Relaxed point defects in CsIn8Lu9Se18 (C2/m)

Each is one defect in a periodic cell, named by the atoms that it adds and removes. Nearby atoms may have rearranged, and its site needn't be the most stable one. Unless it was free, the lattice is the bulk crystal's, which may come from another functional.

Lu in place of one Se atom (Cs2In16Lu19Se35, charge -3), relaxed in r2SCAN:
72
Lattice="0 12.1925 0 -10.5593 6.0962 -0.0014 -4.695 0 15.6408" pbc="T T T"
In -5.781 4.343 0.052
In -3.089 5.673 0.17
In -0.747 7.413 0.174
In -6.313 11.872 0.293
In -8.257 9.583 0.426
Lu -8.302 14.524 0.409
In -9.316 12.054 1.803
Se -2.495 12.147 2.429
Se -9.369 16.18 2.406
Se -2.433 3.951 2.46
Se -5.927 6.075 2.516
Se -5.966 14.236 2.491
Se -9.445 7.991 2.578
Se -2.482 8.056 2.59
Se -5.951 10.087 2.602
Lu -1.163 5.988 3.871
Lu -1.263 10.097 3.928
Lu -1.261 1.958 3.965
Lu -4.746 4.061 4.032
Lu -8.22 6.012 4.032
Lu -8.33 10.1 4.048
Lu -4.77 12.144 4.022
Lu -8.292 14.116 4.018
Lu -4.778 8.052 4.082
Se -10.581 5.984 5.446
Se -3.619 2.022 5.523
Se -3.588 10.084 5.524
Se -10.641 14.156 5.474
Se -7.109 3.974 5.635
Se -3.505 6.03 5.597
Se -10.659 10.094 5.564
Se -7.13 12.129 5.594
Se -7.126 8.061 5.65
In -2.371 4.029 7.826
In -5.867 6.029 7.807
In -9.447 8.092 7.845
In -9.486 12.145 7.783
In -5.905 14.152 7.807
In -9.454 16.16 7.756
Cs -12.896 18.258 7.812
In -5.896 10.116 7.889
In -12.905 14.16 7.855
Se -8.275 6.048 9.937
Se -8.271 10.11 9.934
Se -8.27 14.177 9.928
Se -4.678 3.988 9.983
Se -4.663 8.113 10.017
Se -11.79 12.144 10.027
Se -11.733 8.124 10.141
Se -4.729 12.152 10.118
Se -11.776 16.151 10.134
Lu -7.031 4.012 11.51
Lu -7.072 8.07 11.536
Lu -7.074 12.181 11.549
Lu -3.573 6.034 11.624
Lu -10.582 14.142 11.598
Lu -3.537 1.994 11.708
Lu -10.579 6.046 11.653
Lu -10.574 10.103 11.657
Lu -3.541 10.131 11.702
Se -9.349 3.967 12.985
Se -5.926 6.042 13.005
Se -5.964 10.124 13.029
Se -5.967 2.031 13.106
Se -9.351 8.066 13.149
Se -12.937 10.172 13.073
Se -9.37 12.152 13.061
Se -12.873 6.047 13.182
Se -12.934 14.165 13.26
In -7.859 9.509 15.356
Cs -4.746 12.185 15.594
In -8.543 13.93 15.616

Lu in place of one Se atom (Cs2In16Lu19Se35, charge +2, atomic moments summing to 0.3 μB), loosely relaxed in r2SCAN:
72
Lattice="0 12.1925 0 -10.5593 6.0962 -0.0014 -4.695 0 15.6408" pbc="T T T"
In -3.419 6.02 0.199
Cs -0.175 12.222 0.152
In -10.455 14.093 0.406
Lu -5.199 12.393 0.47
Se -5.777 6.126 2.272
Se -5.779 10.331 2.329
Se -2.212 8.162 2.375
Se -9.334 8.294 2.409
Se -5.812 14.25 2.407
Se -9.291 16.187 2.433
Se -2.262 4.18 2.57
Se -9.368 12.307 2.643
Lu -8.131 6.178 3.849
Lu -4.627 8.166 3.853
Lu -4.631 4.167 3.984
Lu -8.136 10.229 3.99
Lu -11.574 8.342 4.075
Lu -11.693 12.257 4.133
Lu -4.707 12.252 4.105
Lu -8.124 14.263 4.103
Lu -11.571 16.155 4.059
Se -10.485 6.145 5.326
Se -3.447 10.165 5.346
Se -6.934 8.172 5.431
Se -3.454 2.109 5.456
Se -6.966 4.168 5.536
Se -3.533 6.206 5.577
Se -6.944 12.217 5.64
Se -10.445 10.218 5.662
Se -10.483 14.289 5.681
In -5.856 6.167 7.658
Cs -12.802 18.216 7.807
In -5.826 2.08 7.877
In -9.275 8.072 7.907
In -5.807 10.068 7.901
In -12.882 10.193 7.941
In -9.276 4.075 7.964
In -9.317 12.186 7.998
In -12.892 14.195 7.999
Se -4.649 4.017 10.076
Se -8.182 10.092 10.117
Se -11.67 12.172 10.149
Se -8.223 14.178 10.146
Se -8.221 6.053 10.151
Se -11.62 8.09 10.182
Se -4.642 8.1 10.159
Se -4.709 12.067 10.177
Se -11.665 16.161 10.28
Lu -14.045 8.039 11.627
Lu -6.995 4.034 11.655
Lu -7.002 8.043 11.684
Lu -10.523 10.094 11.695
Lu -14.061 12.137 11.675
Lu -7.014 12.125 11.68
Lu -10.508 6.03 11.787
Lu -10.53 14.177 11.796
Lu -14.038 16.171 11.786
Se -5.839 1.975 13.112
Se -12.87 10.042 13.143
Se -5.839 6.043 13.203
Se -12.858 6.059 13.307
Se -9.324 8.11 13.337
Se -5.899 10.061 13.271
Se -12.881 14.121 13.324
Se -9.298 4.001 13.351
Se -9.371 12.106 13.369
In -7.989 9.88 15.238
In -7.655 2.531 15.532
In -5.122 4.282 15.461
In -11.725 8.173 15.493
In -12.949 11.736 15.509
In -11.676 16.149 15.503

Lu in place of one Se atom (Cs2In16Lu19Se35, charge +4, atomic moments summing to 0.5 μB), loosely relaxed in r2SCAN:
72
Lattice="0 12.1925 0 -10.5593 6.0962 -0.0014 -4.695 0 15.6408" pbc="T T T"
Cs -0.185 12.217 0.176
In -3.46 6.101 0.255
In -10.478 14.164 0.43
Lu -5.282 12.269 0.479
Se -5.774 6.121 2.265
Se -5.728 10.325 2.341
Se -2.229 4.121 2.448
Se -2.202 8.165 2.358
Se -9.306 8.282 2.405
Se -5.738 14.162 2.367
Se -9.295 16.161 2.424
Se -9.35 12.256 2.574
Lu -4.607 4.133 3.92
Lu -8.118 6.154 3.865
Lu -4.605 8.129 3.876
Lu -8.137 10.214 4.004
Lu -11.515 8.394 4.093
Lu -11.676 12.227 4.062
Lu -8.129 14.228 4.063
Lu -11.517 16.056 4.111
Lu -4.825 12.232 4.233
Se -10.521 6.127 5.269
Se -3.423 10.179 5.318
Se -3.424 2.078 5.376
Se -6.92 8.153 5.437
Se -6.938 4.121 5.481
Se -3.5 6.148 5.524
Se -10.429 10.245 5.66
Se -7.024 12.207 5.69
Se -10.448 14.205 5.684
In -5.835 6.127 7.608
Cs -12.821 6.059 7.81
In -5.839 2.095 7.932
In -9.269 8.083 7.942
In -12.884 10.189 7.947
In -9.265 4.078 7.962
In -5.827 10.069 7.968
In -9.329 12.179 8.044
In -12.893 14.193 7.999
Se -4.646 4.015 10.101
Se -11.677 12.171 10.15
Se -8.229 6.073 10.166
Se -11.63 8.108 10.232
Se -4.646 8.119 10.156
Se -8.189 10.102 10.159
Se -4.712 12.113 10.219
Se -8.208 14.191 10.158
Se -11.659 16.194 10.28
Lu -6.99 4.073 11.652
Lu -3.516 6.057 11.663
Lu -6.987 8.039 11.701
Lu -14.041 8.072 11.672
Lu -10.534 10.121 11.719
Lu -7.021 12.141 11.689
Lu -10.511 6.057 11.802
Lu -10.536 14.193 11.761
Lu -14.039 16.2 11.774
Se -5.867 2.021 13.182
Se -5.829 6.043 13.244
Se -12.887 10.086 13.205
Se -12.859 6.069 13.336
Se -5.896 10.077 13.287
Se -12.879 14.143 13.308
Se -9.292 3.989 13.382
Se -9.314 8.142 13.377
Se -9.382 12.154 13.388
In -7.992 9.913 15.131
In -7.807 2.424 15.293
In -12.922 11.944 15.371
In -5.011 4.252 15.517
In -11.721 16.192 15.47
In -11.754 8.14 15.551

Lu in place of one Se atom (Cs2In16Lu19Se35, charge -2, atomic moments summing to 0.5 μB), relaxed in r2SCAN:
72
Lattice="0 12.1925 0 -10.5593 6.0962 -0.0014 -4.695 0 15.6408" pbc="T T T"
In -5.893 4.495 -0.001
In -3.227 5.82 0.111
In -0.739 7.303 0.148
In -6.343 11.826 0.346
In -8.25 9.498 0.364
Lu -8.223 14.514 0.457
In -9.308 12.041 1.775
Se -2.472 3.989 2.392
Se -2.502 12.141 2.4
Se -5.971 14.248 2.443
Se -9.377 16.162 2.387
Se -5.945 6.102 2.516
Se -9.453 8.025 2.557
Se -2.486 8.06 2.564
Se -5.952 10.078 2.596
Lu -1.294 1.98 3.918
Lu -1.22 5.992 3.895
Lu -1.273 10.104 3.925
Lu -4.756 4.072 4.005
Lu -8.239 6.022 4.022
Lu -4.763 12.149 4.007
Lu -8.281 14.131 4.036
Lu -4.773 8.054 4.092
Lu -8.313 10.082 4.066
Se -10.599 6.007 5.416
Se -3.63 2.032 5.493
Se -10.672 10.101 5.523
Se -3.591 10.095 5.516
Se -10.642 14.152 5.468
Se -7.115 3.985 5.621
Se -3.52 6.028 5.597
Se -7.134 8.062 5.65
Se -7.128 12.134 5.579
In -2.358 4.029 7.833
In -5.869 6.034 7.842
In -9.484 12.138 7.793
In -5.898 14.154 7.821
In -9.459 16.169 7.757
Cs -12.894 18.269 7.805
In -9.447 8.091 7.855
In -5.887 10.118 7.913
In -12.905 14.163 7.874
Se -8.257 14.161 9.939
Se -4.659 3.984 9.991
Se -8.263 6.045 9.952
Se -4.656 8.109 10.042
Se -8.255 10.101 9.956
Se -11.781 12.14 10.042
Se -4.708 12.136 10.145
Se -11.767 16.145 10.147
Se -11.718 8.114 10.157
Lu -7.014 3.994 11.512
Lu -3.56 6.033 11.64
Lu -7.064 8.065 11.557
Lu -7.051 12.16 11.572
Lu -10.57 14.134 11.609
Lu -3.517 1.983 11.717
Lu -10.565 6.032 11.658
Lu -10.562 10.097 11.663
Lu -3.522 10.118 11.732
Se -9.327 3.949 13.015
Se -5.919 6.021 13.021
Se -5.951 2.022 13.122
Se -5.95 10.096 13.085
Se -12.924 10.17 13.083
Se -9.351 12.144 13.085
Se -12.844 6.041 13.211
Se -9.35 8.055 13.168
Se -12.912 14.159 13.299
In -7.953 9.549 15.35
In -8.467 13.91 15.505
Cs -4.727 12.186 15.602

Lu in place of one Cs atom (CsIn16Lu19Se36, charge +2), relaxed in r2SCAN:
72
Lattice="0 12.1925 0 -10.5593 6.0962 -0.0014 -4.695 0 15.6408" pbc="T T T"
In -6.883 8.219 0.012
In -7.046 12.195 0.003
In -10.554 14.042 0.002
In -6.897 16.167 0.008
Se -9.445 8.037 1.939
Se -2.221 12.191 1.944
Se -9.45 16.354 1.922
Se -5.809 6.095 2.214
Se -2.341 8.064 2.25
Se -2.342 4.121 2.254
Se -5.883 10.156 2.309
Se -9.4 12.189 2.332
Se -5.881 14.226 2.304
Lu -8.189 6.095 3.647
Lu -1.196 2.044 3.7
Lu -1.193 10.138 3.704
Lu -4.672 4.065 3.828
Lu -4.668 8.129 3.83
Lu -8.187 10.211 3.849
Lu -1.168 6.096 3.888
Lu -4.737 12.185 3.851
Lu -8.178 14.145 3.87
Se -10.501 6.093 5.214
Se -3.479 2.036 5.276
Se -7.1 4.11 5.322
Se -7.098 8.078 5.321
Se -3.473 10.161 5.27
Se -10.551 10.07 5.358
Se -7.034 12.183 5.406
Se -10.549 14.309 5.354
Se -3.529 6.094 5.484
In -9.344 8.109 7.327
In -9.353 16.25 7.333
In -5.946 6.089 7.446
In -2.339 4.049 7.773
Cs -2.345 12.188 7.816
In -12.907 14.236 7.891
In -9.296 12.192 8.184
In -5.897 2.033 8.298
In -5.902 10.169 8.305
Se -11.721 12.19 10.148
Se -8.213 6.09 10.232
Se -4.698 3.976 10.28
Se -4.699 8.213 10.281
Se -8.149 10.206 10.316
Se -8.152 14.174 10.31
Se -11.777 8.123 10.365
Se -4.744 12.187 10.417
Se -11.773 16.247 10.359
Lu -7.067 4.129 11.775
Lu -10.508 6.096 11.783
Lu -7.068 8.064 11.786
Lu -10.582 10.159 11.806
Lu -14.081 12.19 11.751
Lu -10.578 14.221 11.809
Lu -14.058 8.145 11.932
Lu -14.054 16.24 11.937
Lu -7.056 12.193 11.985
Se -9.369 4.057 13.333
Se -5.849 6.093 13.306
Se -9.369 8.128 13.328
Se -12.908 10.218 13.384
Se -9.438 12.188 13.419
Se -12.908 14.164 13.384
Se -5.806 1.942 13.701
Se -13.03 6.092 13.694
Se -5.804 10.248 13.698
Lu -4.694 0.002 15.636
In -8.352 2.116 15.631
In -4.695 4.24 15.638
In -8.204 6.088 15.63
In -8.367 10.066 15.63

Lu in place of one In atom (Cs2In15Lu19Se36, charge +2), relaxed in r2SCAN:
72
Lattice="0 12.1925 0 -10.5593 6.0962 -0.0014 -4.695 0 15.6408" pbc="T T T"
In -3.603 10.025 0.129
In -3.585 2.153 0.418
In -6.99 4.063 0.455
In -7.011 8.143 0.494
Se -2.391 8.099 2.438
Se -9.362 12.193 2.412
Se -2.423 12.208 2.399
Se -2.4 4.088 2.465
Se -5.871 6.094 2.499
Se -9.278 8.134 2.504
Se -5.874 10.097 2.466
Se -5.87 14.295 2.474
Se -9.265 16.248 2.491
Lu -11.688 12.2 3.907
Lu -11.733 16.241 3.924
Lu -11.735 8.146 3.956
Lu -4.66 8.12 4.04
Lu -8.236 10.223 3.977
Lu -4.704 12.19 3.992
Lu -8.237 14.164 3.981
Lu -4.674 4.084 4.076
Lu -8.191 6.097 4.09
Se -3.535 2.059 5.512
Se -10.542 6.09 5.48
Se -3.521 10.133 5.491
Se -10.565 10.182 5.496
Se -7.044 12.194 5.542
Se -10.564 14.213 5.477
Se -3.637 6.104 5.84
Se -6.956 4.176 5.867
Se -6.95 8.027 5.855
Lu -5.852 6.099 7.761
In -9.483 8.228 7.777
In -12.743 10.143 7.836
In -5.89 10.298 7.821
In -9.403 12.19 7.842
In -5.894 14.088 7.84
In -12.722 14.253 7.84
In -9.496 16.14 7.793
Cs -12.89 6.09 7.867
Se -8.079 6.099 9.71
Se -4.735 4.177 9.757
Se -4.733 8.026 9.768
Se -8.242 10.213 10.088
Se -11.672 12.196 10.123
Se -8.247 14.172 10.094
Se -11.682 8.212 10.2
Se -4.766 12.185 10.214
Se -11.684 16.171 10.215
Lu -7.059 4.069 11.485
Lu -3.499 6.098 11.52
Lu -7.058 8.129 11.485
Lu -10.557 6.098 11.659
Lu -14.05 8.099 11.662
Lu -10.528 10.183 11.749
Lu -7.074 12.196 11.729
Lu -14.055 16.272 11.665
Lu -10.527 14.2 11.767
Se -5.869 2.175 13.116
Se -9.29 4.125 13.144
Se -12.855 6.096 13.143
Se -5.869 6.1 13.062
Se -5.876 10.023 13.134
Se -9.288 8.077 13.161
Se -12.99 10.214 13.192
Se -12.992 14.172 13.204
Se -9.379 12.182 13.369
In -4.787 4.144 15.199
In -8.266 6.058 15.213
In -4.77 8.017 15.254
In -11.808 12.188 15.31
Cs -4.69 0.009 15.602

In in place of one Se atom (Cs2In17Lu18Se35, charge +1, atomic moments summing to 1 μB), relaxed in r2SCAN:
72
Lattice="0 12.1925 0 -10.5593 6.0962 -0.0014 -4.695 0 15.6408" pbc="T T T"
In -7.034 12.212 0.007
In -7.054 8.199 0.205
In -3.699 14.186 0.341
In -10.547 14.106 0.359
In -2.264 4.334 1.693
Se -5.855 6.077 2.292
Se -5.902 10.175 2.331
Se -2.311 8.121 2.363
Se -9.404 8.21 2.412
Se -9.374 12.24 2.441
Se -2.4 12.252 2.421
Se -5.918 14.233 2.4
Se -9.363 16.192 2.415
Lu -8.187 6.104 3.893
Lu -4.704 8.116 3.854
Lu -1.184 10.164 3.92
Lu -4.729 12.199 3.934
Lu -4.805 4.083 3.964
Lu -11.683 8.06 4.023
Lu -8.212 10.189 3.956
Lu -11.67 12.313 4.046
Lu -8.213 14.23 4.01
Se -3.536 2.128 5.409
Se -10.494 6.094 5.445
Se -3.568 10.104 5.409
Se -7.04 4.11 5.541
Se -3.529 6.084 5.455
Se -7.021 8.132 5.473
Se -10.602 10.175 5.496
Se -7.034 12.187 5.57
Se -10.566 14.291 5.587
In -2.378 4.111 7.707
In -5.873 10.099 7.654
In -5.843 6.124 7.754
In -9.39 12.171 7.846
Cs -2.372 12.17 7.807
In -9.353 4.052 7.94
In -9.356 8.162 7.919
In -12.935 14.169 7.934
In -5.883 2.026 7.982
Se -4.673 4.065 10.109
Se -8.211 6.099 10.087
Se -4.666 8.106 10.136
Se -8.219 10.148 10.114
Se -11.721 12.186 10.138
Se -8.224 14.205 10.111
Se -11.685 8.166 10.18
Se -4.746 12.186 10.209
Se -11.694 16.168 10.191
Lu -7.029 4.06 11.636
Lu -10.552 6.08 11.682
Lu -14.067 8.127 11.702
Lu -7.023 8.127 11.651
Lu -3.523 10.133 11.734
Lu -10.547 10.159 11.716
Lu -14.054 12.187 11.693
Lu -7.053 12.169 11.724
Lu -10.557 14.173 11.752
Se -5.888 2.107 13.225
Se -12.843 6.076 13.227
Se -5.912 10.095 13.228
Se -9.358 4.07 13.272
Se -5.875 6.068 13.257
Se -9.337 8.082 13.303
Se -12.904 10.166 13.276
Se -9.38 12.151 13.301
Se -12.899 14.203 13.297
In -8.167 5.997 15.135
In -4.752 4.09 15.224
In -8.231 10.125 15.429
In -11.699 16.227 15.447
Cs -4.709 12.188 15.638

In in place of one Se atom (Cs2In17Lu18Se35, charge +3), relaxed in r2SCAN:
72
Lattice="0 12.1925 0 -10.5593 6.0962 -0.0014 -4.695 0 15.6408" pbc="T T T"
In -3.543 6.097 0.035
In -6.998 4.039 0.138
Cs -10.514 6.085 0.052
In -7.006 8.142 0.133
In -3.567 2.096 0.199
In -3.565 10.098 0.204
In -9.48 12.234 1.545
Se -2.296 4.113 2.349
Se -5.875 6.09 2.272
Se -2.279 8.067 2.33
Se -5.943 10.18 2.322
Se -9.34 8.243 2.409
Se -2.404 12.193 2.403
Se -5.944 14.212 2.355
Se -9.331 16.121 2.415
Lu -4.68 4.067 3.864
Lu -8.207 6.098 3.896
Lu -11.731 8.148 3.922
Lu -4.685 8.121 3.859
Lu -4.717 12.191 3.924
Lu -11.73 16.231 3.917
Lu -1.342 6.088 4.076
Lu -8.126 10.032 4.09
Lu -8.12 14.353 4.121
Se -3.566 2.097 5.423
Se -10.501 6.09 5.441
Se -3.561 10.09 5.413
Se -3.597 6.108 5.517
Se -6.987 8.077 5.533
Se -10.539 10.21 5.465
Se -7.076 12.185 5.489
Se -10.552 14.178 5.484
Se -6.99 4.131 5.556
In -9.381 8.15 7.835
In -5.898 10.135 7.814
In -9.39 12.188 7.804
Cs -2.406 12.19 7.827
In -5.898 14.24 7.827
In -9.377 16.244 7.774
In -12.882 10.187 7.907
In -12.89 14.197 7.855
In -5.84 6.11 7.972
Se -4.689 4.036 10.111
Se -8.229 6.099 10.082
Se -4.69 8.156 10.118
Se -11.686 8.193 10.203
Se -8.198 10.221 10.232
Se -11.681 12.188 10.165
Se -8.195 14.156 10.228
Se -11.684 16.196 10.199
Se -4.805 12.192 10.3
Lu -3.504 6.098 11.581
Lu -7.093 4.077 11.655
Lu -14.041 8.108 11.707
Lu -7.089 8.118 11.659
Lu -14.037 16.279 11.7
Lu -10.535 6.094 11.755
Lu -10.526 10.14 11.764
Lu -7.073 12.193 11.84
Lu -10.527 14.247 11.753
Se -12.857 6.099 13.241
Se -5.84 6.093 13.23
Se -5.843 2.194 13.342
Se -9.353 4.073 13.309
Se -9.353 8.121 13.314
Se -5.834 9.999 13.333
Se -12.938 10.205 13.296
Se -12.933 14.186 13.29
Se -9.487 12.199 13.476
In -4.709 4.148 15.079
In -4.708 8.047 15.051
In -11.793 12.195 15.175

In in place of one Se atom (Cs2In17Lu18Se35, charge -1), relaxed in r2SCAN:
72
Lattice="0 12.1925 0 -10.5593 6.0962 -0.0014 -4.695 0 15.6408" pbc="T T T"
Cs -0.033 0.079 0.006
In -6.897 4.021 0.175
In -10.633 14.069 0.273
In -10.235 10.321 0.414
In -3.751 14.027 0.381
In -2.337 4.1 1.739
Se -5.913 6.1 2.3
Se -2.318 8.145 2.346
Se -5.934 10.212 2.389
Se -9.355 16.209 2.427
Se -9.397 8.226 2.489
Se -2.401 12.243 2.49
Se -9.338 12.296 2.539
Se -5.99 14.241 2.469
Lu -4.716 8.124 3.827
Lu -4.745 4.107 3.892
Lu -8.186 6.125 3.928
Lu -1.188 10.159 3.93
Lu -11.739 8.152 3.976
Lu -8.205 10.207 4.039
Lu -11.73 12.248 3.958
Lu -4.758 12.212 3.968
Lu -8.233 14.283 4.115
Se -3.566 2.138 5.436
Se -10.523 6.138 5.42
Se -3.577 10.099 5.394
Se -3.549 6.129 5.482
Se -7.009 8.139 5.5
Se -10.61 10.192 5.536
Se -7.028 4.151 5.585
Se -7.034 12.212 5.644
Se -10.626 14.274 5.606
In -2.383 4.11 7.72
In -5.838 6.173 7.764
In -2.418 8.081 7.811
Cs -2.363 12.134 7.772
In -9.415 12.169 7.845
In -5.857 2.059 7.889
In -9.366 4.077 7.894
In -9.332 8.09 7.882
In -5.836 10.083 7.85
Se -8.154 10.099 10.024
Se -11.734 12.189 10.034
Se -8.222 14.207 10.026
Se -4.67 4.065 10.053
Se -8.199 6.084 10.093
Se -11.669 8.1 10.097
Se -4.663 8.12 10.163
Se -4.717 12.122 10.154
Se -11.707 16.187 10.19
Lu -7.008 4.016 11.612
Lu -10.507 10.101 11.583
Lu -3.516 2.001 11.65
Lu -10.535 6.077 11.706
Lu -7.023 8.103 11.697
Lu -14.037 12.17 11.658
Lu -7.026 12.168 11.664
Lu -10.557 14.167 11.668
Lu -14.059 16.221 11.774
Se -5.879 2.049 13.134
Se -12.822 10.133 13.068
Se -9.4 12.116 13.093
Se -9.34 4.026 13.228
Se -5.855 6.044 13.22
Se -12.85 6.108 13.225
Se -5.908 10.116 13.237
Se -9.339 8.079 13.291
Se -12.869 14.158 13.273
In -7.951 5.656 15.125
In -11.962 8.521 15.549
In -8.435 10.528 15.497
In -11.815 12.106 15.503

In in place of one Se atom (Cs2In17Lu18Se35, charge -3), relaxed in r2SCAN:
72
Lattice="0 12.1925 0 -10.5593 6.0962 -0.0014 -4.695 0 15.6408" pbc="T T T"
Cs -10.538 6.123 0.024
In -3.738 14.207 0.439
In -3.628 6.288 0.486
In -10.368 10.337 0.489
In -2.362 4.154 1.838
Se -5.928 10.199 2.443
Se -5.977 6.142 2.461
Se -9.333 8.226 2.492
Se -2.327 8.232 2.471
Se -2.431 12.213 2.454
Se -5.993 14.245 2.534
Se -9.359 16.243 2.512
Se -9.322 12.3 2.6
Lu -1.231 2.15 3.848
Lu -4.689 4.119 3.858
Lu -1.2 6.126 3.909
Lu -4.734 8.171 3.941
Lu -8.247 6.133 4.008
Lu -4.748 12.225 3.97
Lu -11.727 16.328 3.977
Lu -8.215 10.215 4.056
Lu -8.243 14.308 4.138
Se -3.565 2.147 5.449
Se -3.544 6.139 5.491
Se -10.569 6.204 5.48
Se -3.577 10.14 5.459
Se -7.036 8.169 5.607
Se -10.614 10.199 5.551
Se -10.639 14.275 5.624
Se -7.015 4.15 5.654
Se -7.032 12.223 5.675
In -2.392 4.115 7.686
In -5.809 6.157 7.774
In -2.417 8.1 7.788
In -9.393 8.161 7.8
In -9.423 12.204 7.839
Cs -2.434 12.179 7.798
In -9.387 16.262 7.767
In -5.878 2.073 7.871
In -5.855 10.149 7.864
Se -8.186 6.078 9.988
Se -8.161 10.179 9.982
Se -11.771 12.249 10.02
Se -8.211 14.209 10.045
Se -4.674 4.06 10.074
Se -11.738 8.166 10.062
Se -4.637 8.15 10.127
Se -11.75 16.171 10.147
Se -4.73 12.158 10.221
Lu -10.558 10.198 11.528
Lu -7.024 4.043 11.639
Lu -10.541 6.075 11.575
Lu -7.015 8.111 11.584
Lu -3.516 2.037 11.706
Lu -3.512 6.073 11.68
Lu -7.057 12.188 11.713
Lu -10.537 14.189 11.686
Lu -14.069 16.236 11.762
Se -9.389 8.164 12.985
Se -9.368 4.088 13.138
Se -5.894 6.091 13.14
Se -12.828 10.157 13.121
Se -5.891 2.069 13.181
Se -12.798 6.101 13.209
Se -5.926 10.077 13.234
Se -9.415 12.126 13.151
Se -12.886 14.191 13.297
In -11.179 7.925 15.502
In -8.307 9.645 15.46
In -11.773 11.93 15.531
In -11.224 15.969 15.476
In -4.8 7.46 15.567

In in place of one Se atom (Cs2In17Lu18Se35, charge +2, atomic moments summing to 0.5 μB), relaxed in r2SCAN:
72
Lattice="0 12.1925 0 -10.5593 6.0962 -0.0014 -4.695 0 15.6408" pbc="T T T"
In -7.014 12.253 0.065
In -7.021 8.168 0.25
In -10.536 14.148 0.349
In -3.677 14.155 0.319
In -2.159 4.348 1.617
Se -5.811 6.08 2.268
Se -5.873 10.185 2.328
Se -2.298 8.134 2.362
Se -9.384 8.225 2.371
Se -9.367 12.244 2.414
Se -2.389 12.243 2.433
Se -5.878 14.247 2.399
Se -9.355 16.198 2.405
Lu -8.171 6.12 3.872
Lu -4.68 8.127 3.86
Lu -8.193 10.2 3.936
Lu -11.732 16.261 3.93
Lu -4.846 4.103 3.983
Lu -11.63 8.036 4.019
Lu -4.713 12.201 3.951
Lu -11.651 12.329 4.045
Lu -8.203 14.232 3.995
Se -3.496 2.162 5.362
Se -3.508 6.075 5.436
Se -3.555 10.107 5.447
Se -7.044 4.122 5.537
Se -10.461 6.089 5.451
Se -7.012 8.135 5.461
Se -10.585 10.18 5.465
Se -7.03 12.197 5.56
Se -10.541 14.294 5.583
In -5.883 10.114 7.608
In -2.363 4.124 7.674
Cs -2.357 0.038 7.817
In -5.845 6.125 7.756
In -9.397 12.155 7.838
In -9.355 8.182 7.909
In -12.916 14.168 7.927
In -5.891 2.021 8.011
In -9.365 4.055 7.963
Se -4.671 4.05 10.107
Se -8.235 6.107 10.08
Se -4.678 8.109 10.116
Se -8.243 14.18 10.107
Se -8.296 10.138 10.174
Se -11.715 12.136 10.202
Se -4.77 12.181 10.211
Se -11.7 16.162 10.184
Se -11.695 8.178 10.259
Lu -7.052 4.048 11.581
Lu -7.034 8.138 11.636
Lu -3.533 2.002 11.711
Lu -10.571 6.06 11.702
Lu -3.508 6.105 11.676
Lu -3.533 10.128 11.729
Lu -7.08 12.145 11.732
Lu -10.571 10.149 11.806
Lu -10.572 14.168 11.763
Se -5.92 2.107 13.226
Se -12.86 6.062 13.237
Se -5.895 6.063 13.211
Se -5.917 10.088 13.224
Se -9.353 4.062 13.283
Se -9.395 12.152 13.339
Se -12.915 14.2 13.293
Se -9.307 8.014 13.383
Se -13.051 10.164 13.408
In -4.84 4.087 15.019
In -8.164 5.982 15.066
In -11.735 16.212 15.443
In -8.207 10.146 15.518
Cs -4.72 12.182 15.633

In in place of one Se atom (Cs2In17Lu18Se35, charge -2, atomic moments summing to 0.5 μB), loosely relaxed in r2SCAN:
72
Lattice="0 12.1925 0 -10.5593 6.0962 -0.0014 -4.695 0 15.6408" pbc="T T T"
Cs -0.007 0.045 0.017
In -6.809 4.005 0.129
In -0.108 7.884 0.227
In -10.289 10.247 0.438
In -3.651 14.031 0.408
In -2.302 4.04 1.788
Se -5.912 6.088 2.311
Se -2.299 8.137 2.356
Se -5.916 10.182 2.405
Se -9.333 16.174 2.438
Se -9.324 8.167 2.512
Se -2.377 12.162 2.499
Se -9.324 12.259 2.536
Se -5.964 14.206 2.455
Lu -4.69 4.085 3.844
Lu -4.695 8.098 3.838
Lu -1.177 2.054 3.913
Lu -8.17 6.075 3.946
Lu -1.182 6.085 3.918
Lu -11.714 16.226 3.941
Lu -8.188 10.179 4.049
Lu -4.729 12.182 3.968
Lu -8.215 14.25 4.108
Se -3.55 2.114 5.423
Se -10.501 6.104 5.432
Se -3.559 10.068 5.401
Se -3.536 6.103 5.472
Se -6.989 8.109 5.521
Se -10.59 10.159 5.544
Se -6.988 4.105 5.588
Se -7.013 12.193 5.648
Se -10.61 14.221 5.599
In -2.384 4.102 7.708
In -9.356 4.071 7.827
In -5.823 6.151 7.785
In -2.415 8.081 7.827
Cs -2.376 12.13 7.763
In -5.859 2.075 7.882
In -9.342 8.086 7.852
In -5.837 10.084 7.859
In -9.414 12.184 7.853
Se -8.148 10.13 9.995
Se -11.766 12.242 10.009
Se -8.216 14.236 10.045
Se -4.697 4.083 10.069
Se -8.196 6.091 10.089
Se -11.699 8.123 10.062
Se -4.725 12.146 10.15
Se -4.679 8.148 10.157
Se -11.726 16.207 10.182
Lu -10.528 10.142 11.518
Lu -3.528 2.022 11.645
Lu -7.027 4.055 11.68
Lu -10.534 6.099 11.698
Lu -3.519 6.102 11.664
Lu -7.045 8.115 11.706
Lu -7.031 12.191 11.662
Lu -10.556 14.213 11.671
Lu -14.078 16.252 11.768
Se -12.83 10.163 13.041
Se -9.421 12.138 13.062
Se -5.875 2.053 13.153
Se -9.365 4.056 13.239
Se -12.853 6.131 13.214
Se -5.865 6.08 13.238
Se -9.402 8.178 13.184
Se -5.921 10.134 13.235
Se -12.883 14.181 13.275
In -11.89 12.07 15.441
In -8.118 5.929 15.459
In -8.492 10.614 15.495
In -11.981 8.574 15.563
